Relaxed structures from a DFT study of these cases:
- a 2-atom Ag cluster on hydroxylated α-Al2O3(0001), with 15.3 bridging OH per nm²
- a single Ag adatom on hydroxylated α-Al2O3(0001), with 15.3 bridging OH per nm²
- a 3-atom Ag cluster on hydroxylated α-Al2O3(0001), with 15.3 bridging OH per nm²
- a 4-atom Ag cluster on hydroxylated α-Al2O3(0001), with 15.3 bridging OH per nm²
- a 5-atom Ag cluster on hydroxylated α-Al2O3(0001), with 15.3 bridging OH per nm²
- a 6-atom Ag cluster on hydroxylated α-Al2O3(0001), with 15.3 bridging OH per nm²

They can include metastable forms and reference structures, such as a clean host or a free molecule. Learned potentials proposed many of the starting structures, and made any amorphous part.

A slab (AgAl49H21O84, net moment 1 μB), relaxed in r2SCAN+rVV10 with the first 35 atoms held:
155
Lattice="12.5758 0 0 -6.2879 10.891 0 0 0 26" pbc="T T F"
Al 0.001 0 2
Al 8.085 1.556 2
Al 3.594 3.112 2
Al -0.897 4.668 2
Al 7.187 6.224 2
Al 2.696 7.78 2
Al -1.796 9.336 2
O 11.002 0.59 2.137
O 1.299 1.069 2.137
O 3.871 1.453 2.137
O 6.511 2.146 2.137
O 9.383 2.625 2.137
O -0.621 3.009 2.137
O 2.019 3.702 2.137
O 4.892 4.181 2.137
O 7.464 4.565 2.137
O -2.472 5.258 2.137
O 0.401 5.737 2.137
O 2.972 6.121 2.137
O 5.612 6.814 2.137
O -4.091 7.293 2.137
O -1.519 7.677 2.137
O 1.121 8.369 2.137
O 3.994 8.848 2.137
O 6.565 9.233 2.137
O -3.37 9.925 2.137
O -0.498 10.404 2.137
O 2.074 10.788 2.137
Al 5.39 1.038 3.002
Al 0.899 2.594 3.002
Al 8.984 4.149 3.002
Al 4.492 5.705 3.002
Al 0.001 7.261 3.002
Al -4.49 8.817 3.002
Al 3.594 10.373 3.002
Al 2.695 0.52 3.28
Al 10.78 2.075 3.281
Al 6.289 3.631 3.281
Al 1.797 5.187 3.281
Al -2.694 6.742 3.281
Al 5.39 8.298 3.282
Al 0.9 9.854 3.28
O 4.275 0.066 4.281
O 6.788 0.559 4.279
O 9.597 0.933 4.279
O -0.216 1.622 4.279
O 2.298 2.115 4.278
O 5.105 2.488 4.28
O 7.868 3.177 4.281
O 10.381 3.671 4.278
O 0.615 4.045 4.279
O 3.377 4.733 4.281
O 5.891 5.226 4.279
O 8.699 5.601 4.279
O -1.114 6.289 4.281
O 1.399 6.783 4.278
O 4.208 7.156 4.279
O 6.971 7.845 4.282
O -3.092 8.34 4.279
O -0.283 8.712 4.278
O 2.479 9.4 4.281
O 4.992 9.894 4.278
O -4.774 10.268 4.28
Al 0 -0.001 5.15
Al -1.794 9.334 5.143
Al 8.086 1.555 5.152
Al 3.593 3.112 5.152
Al -0.898 4.667 5.152
Al 7.187 6.222 5.153
Al 2.698 7.777 5.153
Al 5.389 1.039 5.609
Al 0.894 2.597 5.61
Al 8.98 4.15 5.613
Al 4.49 5.705 5.614
Al 0.001 7.259 5.611
Al -4.494 8.817 5.614
Al 3.59 10.372 5.612
O 8.36 0.121 6.464
O 11.185 0.477 6.467
O 1.109 0.965 6.461
O 3.867 1.672 6.467
O 6.694 2.033 6.467
O 9.196 2.519 6.466
O -0.624 3.233 6.463
O 2.204 3.59 6.466
O 4.706 4.073 6.468
O 7.462 4.789 6.465
O -2.289 5.145 6.468
O 0.214 5.631 6.466
O 2.971 6.344 6.465
O 5.797 6.701 6.469
O 8.3 7.189 6.469
O -1.523 7.898 6.46
O 1.306 8.257 6.467
O 3.808 8.743 6.467
O 6.564 9.457 6.465
O -3.185 9.816 6.475
O -0.683 10.297 6.466
Al 2.682 0.525 7.378
Al 10.78 2.073 7.389
Al 6.291 3.629 7.391
Al 1.798 5.185 7.391
Al -2.696 6.737 7.391
Al 5.392 8.297 7.392
Al 0.907 9.852 7.39
Al 12.551 0.019 7.721
Al 8.064 1.576 7.724
Al 3.574 3.134 7.726
Al -0.921 4.687 7.724
Al 7.163 6.244 7.727
Al 2.675 7.799 7.725
Al -1.805 9.336 7.703
O 4.111 -0.001 8.613
O 6.929 0.446 8.603
H 4.862 0.626 8.592
O 9.604 1.098 8.567
O -0.424 1.541 8.624
O 2.439 2.001 8.594
H 0.326 2.159 8.645
O 5.114 2.647 8.566
O 7.661 3.096 8.628
O -2.048 3.556 8.607
O 0.62 4.212 8.569
O 3.169 4.652 8.629
O 6.036 5.109 8.607
O 8.706 5.774 8.571
O -1.323 6.21 8.625
O 1.547 6.668 8.608
O 4.215 7.323 8.569
O 6.762 7.764 8.63
O -2.937 8.236 8.616
O -0.272 8.876 8.563
O 2.272 9.321 8.627
O 5.142 9.779 8.611
O -4.764 10.446 8.573
H 8.415 3.71 8.655
H 3.921 5.268 8.656
H -0.568 6.822 8.65
H 7.516 8.378 8.663
H 3.023 9.938 8.655
H -1.668 3.277 9.444
H 6.408 4.833 9.448
H 1.927 6.391 9.445
H -2.556 7.946 9.45
H 5.525 9.503 9.447
H 7.285 0.176 9.453
H 9.772 1.34 9.477
H 2.736 1.774 9.48
H 5.282 2.867 9.482
H 0.786 4.461 9.477
H 8.873 6.016 9.482
H 4.383 7.571 9.478
H -0.099 9.086 9.481
H -4.65 10.715 9.489
Ag -2.463 10.58 10.898

A slab (AgAl49H21O84, net moment 1 μB), relaxed in r2SCAN+rVV10 with the first 35 atoms held:
155
Lattice="12.5758 0 0 -6.2879 10.891 0 0 0 26" pbc="T T F"
Al 0.001 0 2
Al 8.085 1.556 2
Al 3.594 3.112 2
Al -0.897 4.668 2
Al 7.187 6.224 2
Al 2.696 7.78 2
Al -1.796 9.336 2
O 11.002 0.59 2.137
O 1.299 1.069 2.137
O 3.871 1.453 2.137
O 6.511 2.146 2.137
O 9.383 2.625 2.137
O -0.621 3.009 2.137
O 2.019 3.702 2.137
O 4.892 4.181 2.137
O 7.464 4.565 2.137
O -2.472 5.258 2.137
O 0.401 5.737 2.137
O 2.972 6.121 2.137
O 5.612 6.814 2.137
O -4.091 7.293 2.137
O -1.519 7.677 2.137
O 1.121 8.369 2.137
O 3.994 8.848 2.137
O 6.565 9.233 2.137
O -3.37 9.925 2.137
O -0.498 10.404 2.137
O 2.074 10.788 2.137
Al 5.39 1.038 3.002
Al 0.899 2.594 3.002
Al 8.984 4.149 3.002
Al 4.492 5.705 3.002
Al 0.001 7.261 3.002
Al -4.49 8.817 3.002
Al 3.594 10.373 3.002
Al 2.696 0.519 3.281
Al 10.78 2.075 3.28
Al 6.289 3.63 3.28
Al 1.797 5.186 3.281
Al -2.693 6.743 3.28
Al 5.39 8.299 3.28
Al 0.898 9.854 3.28
O 4.275 0.065 4.28
O 6.788 0.56 4.277
O 9.596 0.933 4.278
O -0.215 1.621 4.28
O 2.298 2.115 4.278
O 5.105 2.489 4.278
O 7.869 3.177 4.28
O 10.383 3.672 4.277
O 0.614 4.044 4.278
O 3.378 4.732 4.281
O 5.89 5.229 4.278
O 8.699 5.601 4.277
O -1.114 6.288 4.28
O 1.4 6.783 4.277
O 4.208 7.156 4.28
O 6.97 7.844 4.28
O -3.093 8.338 4.278
O -0.285 8.712 4.278
O 2.479 9.4 4.279
O 4.993 9.895 4.277
O -4.776 10.267 4.279
Al 7.189 6.222 5.145
Al 0 0 5.152
Al 8.085 1.555 5.153
Al 3.594 3.11 5.154
Al -0.896 4.666 5.153
Al 2.694 7.778 5.151
Al -1.795 9.334 5.153
Al 5.387 1.038 5.611
Al 0.897 2.594 5.612
Al 8.983 4.147 5.61
Al 4.489 5.706 5.612
Al -0.002 7.261 5.611
Al -4.493 8.818 5.608
Al 3.589 10.376 5.609
O 8.36 0.121 6.464
O 11.187 0.477 6.467
O 1.112 0.962 6.468
O 3.871 1.678 6.466
O 6.693 2.034 6.468
O 9.196 2.52 6.466
O -0.622 3.232 6.464
O 2.204 3.589 6.469
O 4.706 4.078 6.469
O 7.462 4.787 6.461
O -2.288 5.144 6.468
O 0.215 5.632 6.467
O 2.973 6.346 6.466
O 5.797 6.704 6.477
O 8.3 7.185 6.465
O -1.52 7.901 6.465
O 1.304 8.256 6.467
O 3.803 8.745 6.462
O 6.563 9.451 6.467
O -3.188 9.812 6.468
O -0.685 10.299 6.466
Al 2.698 0.518 7.391
Al 10.781 2.073 7.39
Al 6.287 3.626 7.39
Al 1.799 5.185 7.392
Al -2.686 6.74 7.39
Al 5.377 8.304 7.379
Al 0.899 9.853 7.389
Al 12.557 0.022 7.724
Al 8.062 1.575 7.723
Al 3.57 3.132 7.726
Al -0.918 4.687 7.724
Al 7.177 6.227 7.704
Al 2.67 7.798 7.721
Al -1.817 9.355 7.724
O 6.935 0.444 8.607
O 9.603 1.099 8.568
O -0.424 1.54 8.628
O 2.443 1.997 8.607
O 5.113 2.663 8.572
O 7.659 3.098 8.625
O -2.048 3.556 8.607
O 0.622 4.211 8.569
O 3.169 4.652 8.63
O 6.047 5.123 8.615
O 8.711 5.763 8.562
O -1.321 6.209 8.627
O 1.55 6.667 8.611
O 4.219 7.334 8.574
O 6.804 7.779 8.614
O -2.952 8.225 8.602
H 7.556 8.405 8.592
O -0.277 8.877 8.567
O 2.27 9.32 8.625
O 5.135 9.78 8.595
H 3.02 9.939 8.647
O -4.767 10.427 8.566
O -2.22 10.876 8.627
H 4.822 0.598 8.655
H 0.328 2.156 8.656
H 8.415 3.709 8.651
H 3.921 5.266 8.665
H -0.57 6.825 8.656
H 7.316 0.166 9.443
H 2.819 1.719 9.445
H -1.666 3.278 9.443
H 6.433 4.831 9.446
H 1.935 6.389 9.445
H 9.768 1.351 9.476
H 5.276 2.914 9.48
H 0.789 4.462 9.477
H 8.884 5.976 9.48
H 4.329 7.615 9.487
H -2.597 7.954 9.452
H -0.11 9.122 9.476
H 5.446 9.548 9.475
H -4.601 10.653 9.481
Ag 6.547 7.449 10.916

A slab (AgAl49H21O84, net moment 1 μB), relaxed in PBEsol with the first 35 atoms held:
155
Lattice="12.5758 0 0 -6.2879 10.891 0 0 0 26" pbc="T T F"
Al 0.001 0 2
Al 8.085 1.556 2
Al 3.594 3.112 2
Al -0.897 4.668 2
Al 7.187 6.224 2
Al 2.696 7.78 2
Al -1.796 9.336 2
O 11.002 0.59 2.137
O 1.299 1.069 2.137
O 3.871 1.453 2.137
O 6.511 2.146 2.137
O 9.383 2.625 2.137
O -0.621 3.009 2.137
O 2.019 3.702 2.137
O 4.892 4.181 2.137
O 7.464 4.565 2.137
O -2.472 5.258 2.137
O 0.401 5.737 2.137
O 2.972 6.121 2.137
O 5.612 6.814 2.137
O -4.091 7.293 2.137
O -1.519 7.677 2.137
O 1.121 8.369 2.137
O 3.994 8.848 2.137
O 6.565 9.233 2.137
O -3.37 9.925 2.137
O -0.498 10.404 2.137
O 2.074 10.788 2.137
Al 5.39 1.038 3.002
Al 0.899 2.594 3.002
Al 8.984 4.149 3.002
Al 4.492 5.705 3.002
Al 0.001 7.261 3.002
Al -4.49 8.817 3.002
Al 3.594 10.373 3.002
Al 2.694 0.52 3.292
Al 10.78 2.075 3.293
Al 6.289 3.631 3.293
Al 1.797 5.187 3.293
Al -2.694 6.742 3.293
Al 5.39 8.298 3.293
Al 0.9 9.854 3.292
O 4.274 0.068 4.29
O 6.786 0.557 4.288
O 9.599 0.932 4.288
O -0.218 1.623 4.289
O 2.296 2.113 4.288
O 5.107 2.488 4.289
O 7.867 3.179 4.29
O 10.38 3.669 4.287
O 0.616 4.045 4.288
O 3.376 4.735 4.29
O 5.889 5.224 4.288
O 8.702 5.601 4.289
O -1.116 6.291 4.29
O 1.398 6.781 4.288
O 4.211 7.156 4.288
O 6.97 7.847 4.291
O -3.094 8.338 4.289
O -0.28 8.712 4.288
O 2.477 9.402 4.29
O 4.991 9.892 4.287
O -4.771 10.268 4.29
Al 8.086 1.554 5.165
Al 3.593 3.112 5.165
Al -0.898 4.666 5.165
Al 7.187 6.222 5.166
Al 2.698 7.777 5.166
Al -1.794 9.334 5.157
Al -6.288 10.89 5.164
Al 5.388 1.039 5.622
Al 0.893 2.597 5.622
Al 8.979 4.149 5.624
Al 4.489 5.705 5.625
Al 0 7.259 5.623
Al -4.495 8.818 5.626
Al 3.59 10.372 5.624
O 8.359 0.122 6.481
O 11.185 0.477 6.486
O 1.107 0.963 6.479
O 3.866 1.672 6.485
O 6.694 2.033 6.486
O 9.196 2.519 6.484
O -0.625 3.234 6.48
O 2.204 3.59 6.484
O 4.705 4.072 6.485
O 7.461 4.79 6.482
O -2.29 5.145 6.487
O 0.214 5.631 6.484
O 2.97 6.345 6.481
O 5.797 6.701 6.488
O 8.299 7.189 6.487
O -1.524 7.899 6.478
O 1.305 8.257 6.487
O 3.808 8.742 6.485
O 6.563 9.458 6.482
O -3.183 9.818 6.495
O -0.684 10.297 6.486
Al 2.68 0.526 7.4
Al 10.78 2.074 7.408
Al 6.29 3.629 7.411
Al 1.798 5.185 7.41
Al -2.696 6.737 7.411
Al 5.391 8.296 7.411
Al 0.907 9.852 7.411
Al -1.807 9.337 7.731
Al 12.549 0.02 7.751
Al 8.063 1.578 7.75
Al 3.571 3.134 7.753
Al -0.923 4.689 7.751
Al 7.161 6.244 7.753
Al 2.673 7.8 7.752
O 6.925 0.442 8.638
H 4.878 0.648 8.629
O 9.606 1.082 8.595
O 2.425 1.999 8.623
O 5.116 2.63 8.592
O 10.523 3.551 8.643
O 0.622 4.198 8.597
O 6.031 5.104 8.643
O 8.708 5.757 8.599
O 1.543 6.662 8.645
O 4.218 7.307 8.597
O -0.269 8.859 8.594
O 5.138 9.773 8.648
O -4.76 10.428 8.598
O 4.117 0.007 8.652
O -0.42 1.552 8.655
H 0.346 2.175 8.663
O 7.665 3.105 8.66
H 8.431 3.728 8.675
O 3.174 4.661 8.661
H 3.939 5.285 8.675
O -1.32 6.219 8.657
H -0.553 6.841 8.671
O 6.766 7.773 8.66
O -2.943 8.231 8.65
H 7.532 8.396 8.678
O 2.277 9.331 8.659
H 3.04 9.957 8.674
H -1.613 3.234 9.45
H 7.337 0.135 9.463
H 9.777 1.366 9.504
H 2.752 1.739 9.505
H 5.282 2.885 9.51
H 0.787 4.489 9.504
H 6.461 4.787 9.455
H 8.874 6.044 9.508
H 1.983 6.346 9.451
H 4.387 7.596 9.504
H -2.51 7.915 9.462
H -0.107 9.121 9.511
H 5.578 9.459 9.455
H -4.617 10.704 9.522
Ag -2.558 10.685 10.936

A slab (AgAl49H21O84, net moment 1 μB), relaxed in rev-vdW-DF2 with the first 35 atoms held:
155
Lattice="12.5758 0 0 -6.2879 10.891 0 0 0 26" pbc="T T F"
Al 0.001 0 2
Al 8.085 1.556 2
Al 3.594 3.112 2
Al -0.897 4.668 2
Al 7.187 6.224 2
Al 2.696 7.78 2
Al -1.796 9.336 2
O 11.002 0.59 2.137
O 1.299 1.069 2.137
O 3.871 1.453 2.137
O 6.511 2.146 2.137
O 9.383 2.625 2.137
O -0.621 3.009 2.137
O 2.019 3.702 2.137
O 4.892 4.181 2.137
O 7.464 4.565 2.137
O -2.472 5.258 2.137
O 0.401 5.737 2.137
O 2.972 6.121 2.137
O 5.612 6.814 2.137
O -4.091 7.293 2.137
O -1.519 7.677 2.137
O 1.121 8.369 2.137
O 3.994 8.848 2.137
O 6.565 9.233 2.137
O -3.37 9.925 2.137
O -0.498 10.404 2.137
O 2.074 10.788 2.137
Al 5.39 1.038 3.002
Al 0.899 2.594 3.002
Al 8.984 4.149 3.002
Al 4.492 5.705 3.002
Al 0.001 7.261 3.002
Al -4.49 8.817 3.002
Al 3.594 10.373 3.002
Al 2.695 0.52 3.3
Al 10.78 2.075 3.301
Al 6.289 3.631 3.301
Al 1.797 5.187 3.301
Al -2.694 6.742 3.301
Al 5.39 8.298 3.301
Al 0.9 9.854 3.3
O 4.273 0.067 4.3
O 6.788 0.556 4.298
O 9.599 0.934 4.298
O -0.218 1.622 4.299
O 2.298 2.113 4.298
O 5.107 2.489 4.299
O 7.866 3.178 4.3
O 10.382 3.669 4.297
O 0.616 4.046 4.298
O 3.375 4.734 4.3
O 5.891 5.224 4.298
O 8.701 5.602 4.299
O -1.116 6.29 4.3
O 1.399 6.78 4.298
O 4.21 7.157 4.299
O 6.969 7.846 4.301
O -3.092 8.337 4.299
O -0.281 8.714 4.298
O 2.477 9.401 4.3
O 4.992 9.892 4.297
O -4.772 10.269 4.3
Al 8.086 1.555 5.179
Al 3.593 3.111 5.18
Al -0.898 4.666 5.18
Al 7.188 6.222 5.181
Al 2.697 7.777 5.18
Al -1.794 9.334 5.172
Al -6.288 10.89 5.178
Al 5.388 1.039 5.638
Al 0.894 2.596 5.639
Al 8.979 4.149 5.641
Al 4.489 5.705 5.642
Al 0 7.26 5.64
Al -4.494 8.818 5.642
Al 3.59 10.372 5.641
O 8.358 0.12 6.502
O 11.184 0.479 6.506
O 1.11 0.964 6.501
O 3.866 1.67 6.506
O 6.694 2.035 6.506
O 9.198 2.519 6.505
O -0.625 3.232 6.502
O 2.203 3.592 6.504
O 4.707 4.073 6.506
O 7.461 4.788 6.504
O -2.29 5.147 6.507
O 0.215 5.631 6.505
O 2.969 6.343 6.503
O 5.796 6.703 6.508
O 8.301 7.189 6.507
O -1.524 7.897 6.499
O 1.304 8.259 6.506
O 3.81 8.743 6.506
O 6.562 9.455 6.504
O -3.185 9.819 6.514
O -0.683 10.298 6.507
Al 2.683 0.524 7.429
Al 10.781 2.073 7.436
Al 6.291 3.629 7.438
Al 1.798 5.185 7.437
Al -2.695 6.737 7.438
Al 5.392 8.296 7.439
Al 0.907 9.852 7.438
Al 12.55 0.02 7.776
Al 8.064 1.577 7.776
Al 3.572 3.135 7.778
Al -0.922 4.688 7.777
Al 7.162 6.244 7.779
Al 2.674 7.8 7.778
Al -1.808 9.339 7.759
O 9.606 1.083 8.625
O 5.115 2.634 8.623
O 0.622 4.198 8.627
O 8.707 5.758 8.629
O 4.217 7.308 8.627
O -0.271 8.862 8.622
O -4.761 10.429 8.628
O 4.114 0.004 8.685
O 6.919 0.447 8.663
H 4.875 0.638 8.658
O -0.418 1.548 8.687
O 2.426 2.004 8.652
H 0.343 2.172 8.706
O 7.666 3.102 8.69
O 10.517 3.556 8.669
H 8.429 3.723 8.717
O 3.174 4.658 8.691
O 6.025 5.11 8.668
H 3.937 5.28 8.717
O -1.318 6.216 8.688
O 1.536 6.669 8.669
H -0.554 6.836 8.713
O 6.767 7.771 8.691
O -2.951 8.236 8.673
H 7.53 8.391 8.72
O 2.277 9.327 8.689
O 5.131 9.78 8.672
H 3.038 9.951 8.717
H 7.288 0.17 9.517
H 9.775 1.338 9.542
H 2.735 1.766 9.543
H 5.282 2.864 9.547
H -1.663 3.269 9.507
H 0.789 4.46 9.543
H 6.412 4.823 9.511
H 8.875 6.016 9.546
H 1.93 6.382 9.508
H 4.385 7.569 9.543
H -2.563 7.945 9.516
H -0.102 9.092 9.547
H 5.529 9.494 9.511
H -4.631 10.692 9.555
Ag -2.441 10.687 11.06

A slab (Ag2Al49H21O84), relaxed in r2SCAN+rVV10 with the first 35 atoms held:
156
Lattice="12.5758 0 0 -6.2879 10.891 0 0 0 26" pbc="T T F"
Al 0.001 0 2
Al 8.085 1.556 2
Al 3.594 3.112 2
Al -0.897 4.668 2
Al 7.187 6.224 2
Al 2.696 7.78 2
Al -1.796 9.336 2
O 11.002 0.59 2.137
O 1.299 1.069 2.137
O 3.871 1.453 2.137
O 6.511 2.146 2.137
O 9.383 2.625 2.137
O -0.621 3.009 2.137
O 2.019 3.702 2.137
O 4.892 4.181 2.137
O 7.464 4.565 2.137
O -2.472 5.258 2.137
O 0.401 5.737 2.137
O 2.972 6.121 2.137
O 5.612 6.814 2.137
O -4.091 7.293 2.137
O -1.519 7.677 2.137
O 1.121 8.369 2.137
O 3.994 8.848 2.137
O 6.565 9.233 2.137
O -3.37 9.925 2.137
O -0.498 10.404 2.137
O 2.074 10.788 2.137
Al 5.39 1.038 3.002
Al 0.899 2.594 3.002
Al 8.984 4.149 3.002
Al 4.492 5.705 3.002
Al 0.001 7.261 3.002
Al -4.49 8.817 3.002
Al 3.594 10.373 3.002
Al 2.697 0.519 3.278
Al 10.779 2.076 3.277
Al 6.288 3.631 3.278
Al 1.797 5.188 3.279
Al -2.694 6.743 3.278
Al 5.39 8.297 3.278
Al 0.899 9.854 3.279
O 4.276 0.065 4.279
O 6.789 0.56 4.276
O 9.598 0.933 4.279
O -0.216 1.621 4.28
O 2.297 2.115 4.278
O 5.105 2.488 4.277
O 7.869 3.177 4.278
O 10.383 3.671 4.277
O 0.612 4.043 4.279
O 3.377 4.732 4.279
O 5.891 5.228 4.276
O 8.698 5.601 4.277
O -1.113 6.288 4.279
O 1.4 6.783 4.278
O 4.207 7.157 4.278
O 6.971 7.845 4.279
O -3.092 8.339 4.277
O -0.284 8.711 4.278
O 2.48 9.4 4.28
O 4.992 9.897 4.278
O -4.774 10.268 4.276
Al -6.285 10.89 5.143
Al 8.084 1.555 5.15
Al 3.596 3.11 5.154
Al -0.899 4.668 5.153
Al 7.186 6.223 5.153
Al 2.696 7.778 5.154
Al -1.793 9.333 5.154
Al 5.388 1.037 5.609
Al 0.898 2.595 5.607
Al 8.978 4.154 5.608
Al 4.488 5.705 5.61
Al -0.001 7.261 5.611
Al -4.49 8.815 5.608
Al 3.59 10.373 5.612
O 8.363 0.122 6.465
O 11.186 0.481 6.48
O 1.114 0.961 6.465
O 3.87 1.676 6.464
O 6.693 2.033 6.465
O 9.193 2.522 6.461
O -0.623 3.226 6.469
O 2.202 3.587 6.468
O 4.705 4.075 6.465
O 7.462 4.789 6.463
O -2.287 5.144 6.466
O 0.215 5.629 6.468
O 2.973 6.345 6.466
O 5.794 6.701 6.467
O 8.299 7.188 6.465
O -1.519 7.899 6.464
O 1.305 8.257 6.468
O 3.809 8.746 6.468
O 6.562 9.453 6.457
O -3.185 9.812 6.466
O -0.683 10.3 6.467
Al 2.705 0.517 7.391
Al 10.764 2.082 7.38
Al 6.288 3.629 7.391
Al 1.801 5.185 7.393
Al -2.693 6.74 7.391
Al 5.388 8.293 7.392
Al 0.9 9.852 7.394
Al 8.058 1.574 7.718
Al 3.573 3.132 7.724
Al -0.915 4.69 7.724
Al 7.164 6.242 7.723
Al 2.672 7.8 7.726
Al -1.816 9.353 7.724
Al 6.284 10.889 7.698
O 6.94 0.444 8.611
O 9.607 1.116 8.578
O -0.37 1.558 8.611
O 2.438 2.001 8.602
H 0.382 2.184 8.585
O 5.112 2.654 8.566
O 7.66 3.096 8.623
O -2.05 3.557 8.593
H 8.408 3.717 8.644
O 0.623 4.203 8.567
O 3.17 4.652 8.627
O 6.035 5.112 8.605
O 8.704 5.768 8.569
O -1.322 6.207 8.629
O 1.545 6.665 8.607
O 4.214 7.332 8.573
O 6.762 7.766 8.623
O -2.945 8.223 8.607
H 7.518 8.376 8.648
O -0.276 8.878 8.569
O 2.27 9.32 8.628
O 5.151 9.794 8.614
O -4.76 10.432 8.56
O -2.218 10.876 8.626
H 4.823 0.6 8.655
H 3.924 5.265 8.656
H -0.57 6.822 8.657
H 3.023 9.933 8.671
H 7.325 0.17 9.448
H 6.411 4.838 9.446
H 1.921 6.391 9.447
H -2.562 7.946 9.443
H 9.683 1.403 9.493
H 2.793 1.728 9.451
H 5.281 2.894 9.477
H -1.764 3.344 9.486
H 0.788 4.438 9.481
H 8.865 6.023 9.477
H 4.373 7.586 9.483
H -0.108 9.129 9.477
H 5.522 9.502 9.453
H -4.577 10.616 9.482
Ag 11.868 1.143 10.777
Ag 11.372 0.747 13.217

A slab (Ag2Al49H21O84), relaxed in r2SCAN+rVV10 with the first 35 atoms held:
156
Lattice="12.5758 0 0 -6.2879 10.891 0 0 0 26" pbc="T T F"
Al 0.001 0 2
Al 8.085 1.556 2
Al 3.594 3.112 2
Al -0.897 4.668 2
Al 7.187 6.224 2
Al 2.696 7.78 2
Al -1.796 9.336 2
O 11.002 0.59 2.137
O 1.299 1.069 2.137
O 3.871 1.453 2.137
O 6.511 2.146 2.137
O 9.383 2.625 2.137
O -0.621 3.009 2.137
O 2.019 3.702 2.137
O 4.892 4.181 2.137
O 7.464 4.565 2.137
O -2.472 5.258 2.137
O 0.401 5.737 2.137
O 2.972 6.121 2.137
O 5.612 6.814 2.137
O -4.091 7.293 2.137
O -1.519 7.677 2.137
O 1.121 8.369 2.137
O 3.994 8.848 2.137
O 6.565 9.233 2.137
O -3.37 9.925 2.137
O -0.498 10.404 2.137
O 2.074 10.788 2.137
Al 5.39 1.038 3.002
Al 0.899 2.594 3.002
Al 8.984 4.149 3.002
Al 4.492 5.705 3.002
Al 0.001 7.261 3.002
Al -4.49 8.817 3.002
Al 3.594 10.373 3.002
Al 2.696 0.519 3.279
Al 10.779 2.075 3.279
Al 6.288 3.631 3.279
Al 1.798 5.187 3.28
Al -2.694 6.743 3.279
Al 5.39 8.297 3.279
Al 0.899 9.854 3.28
O 4.276 0.065 4.28
O 6.789 0.559 4.277
O 9.599 0.933 4.28
O -0.216 1.621 4.281
O 2.296 2.115 4.278
O 5.106 2.488 4.277
O 7.869 3.178 4.278
O 10.382 3.671 4.278
O 0.613 4.043 4.28
O 3.377 4.733 4.28
O 5.889 5.228 4.277
O 8.699 5.6 4.278
O -1.113 6.289 4.28
O 1.399 6.782 4.279
O 4.208 7.157 4.279
O 6.971 7.845 4.28
O -3.092 8.339 4.278
O -0.283 8.711 4.279
O 2.48 9.401 4.281
O 4.992 9.896 4.279
O -4.774 10.268 4.277
Al 8.084 1.555 5.149
Al -6.285 10.89 5.142
Al 3.596 3.111 5.152
Al -0.899 4.668 5.152
Al 7.186 6.222 5.152
Al 2.696 7.778 5.153
Al -1.793 9.333 5.152
Al 5.387 1.037 5.611
Al 0.897 2.595 5.608
Al 8.979 4.154 5.609
Al 4.488 5.706 5.611
Al -0.001 7.261 5.613
Al -4.49 8.815 5.609
Al 3.59 10.374 5.613
O 8.36 0.122 6.464
O 11.187 0.482 6.478
O 1.114 0.961 6.465
O 3.868 1.677 6.462
O 6.693 2.033 6.464
O 9.193 2.521 6.459
O -0.624 3.227 6.468
O 2.203 3.589 6.467
O 4.704 4.075 6.464
O 7.46 4.789 6.462
O -2.287 5.146 6.464
O 0.215 5.628 6.466
O 2.971 6.345 6.464
O 5.795 6.702 6.466
O 8.298 7.187 6.465
O -1.521 7.899 6.463
O 1.306 8.257 6.467
O 3.809 8.745 6.467
O 6.561 9.454 6.457
O -3.184 9.812 6.465
O -0.683 10.298 6.465
Al 2.706 0.517 7.389
Al 10.763 2.082 7.379
Al 6.288 3.629 7.39
Al 1.801 5.185 7.393
Al -2.694 6.74 7.391
Al 5.388 8.293 7.392
Al 0.901 9.852 7.394
Al 8.058 1.574 7.718
Al 3.572 3.132 7.723
Al -0.916 4.69 7.724
Al 7.163 6.242 7.722
Al 2.672 7.799 7.725
Al -1.816 9.353 7.723
Al 6.284 10.889 7.699
O 6.939 0.444 8.609
O 9.606 1.115 8.575
O -0.37 1.557 8.611
O 2.438 2.001 8.602
H 0.382 2.184 8.586
O 5.112 2.653 8.566
O 7.66 3.097 8.621
O -2.052 3.557 8.591
H 8.409 3.717 8.642
O 0.622 4.203 8.567
O 3.17 4.652 8.627
O 6.035 5.111 8.605
O 8.704 5.768 8.569
O -1.322 6.207 8.628
O 1.545 6.664 8.606
O 4.214 7.333 8.573
O 6.762 7.766 8.622
O -2.945 8.223 8.608
H 7.519 8.376 8.647
O -0.277 8.878 8.569
O 2.269 9.319 8.628
O 5.152 9.794 8.615
O -4.76 10.432 8.56
O -2.219 10.876 8.625
H 4.822 0.599 8.656
H 3.924 5.265 8.656
H -0.57 6.823 8.656
H 3.021 9.934 8.67
H 7.319 0.172 9.448
H 6.413 4.836 9.444
H 1.919 6.391 9.447
H -2.563 7.946 9.444
H 9.685 1.39 9.495
H 2.795 1.728 9.451
H 5.281 2.895 9.476
H -1.781 3.346 9.489
H 0.786 4.434 9.481
H 8.864 6.023 9.477
H 4.372 7.586 9.483
H -0.108 9.127 9.477
H 5.525 9.499 9.451
H -4.575 10.618 9.48
Ag 11.82 1.181 10.774
Ag 11.198 0.878 13.199
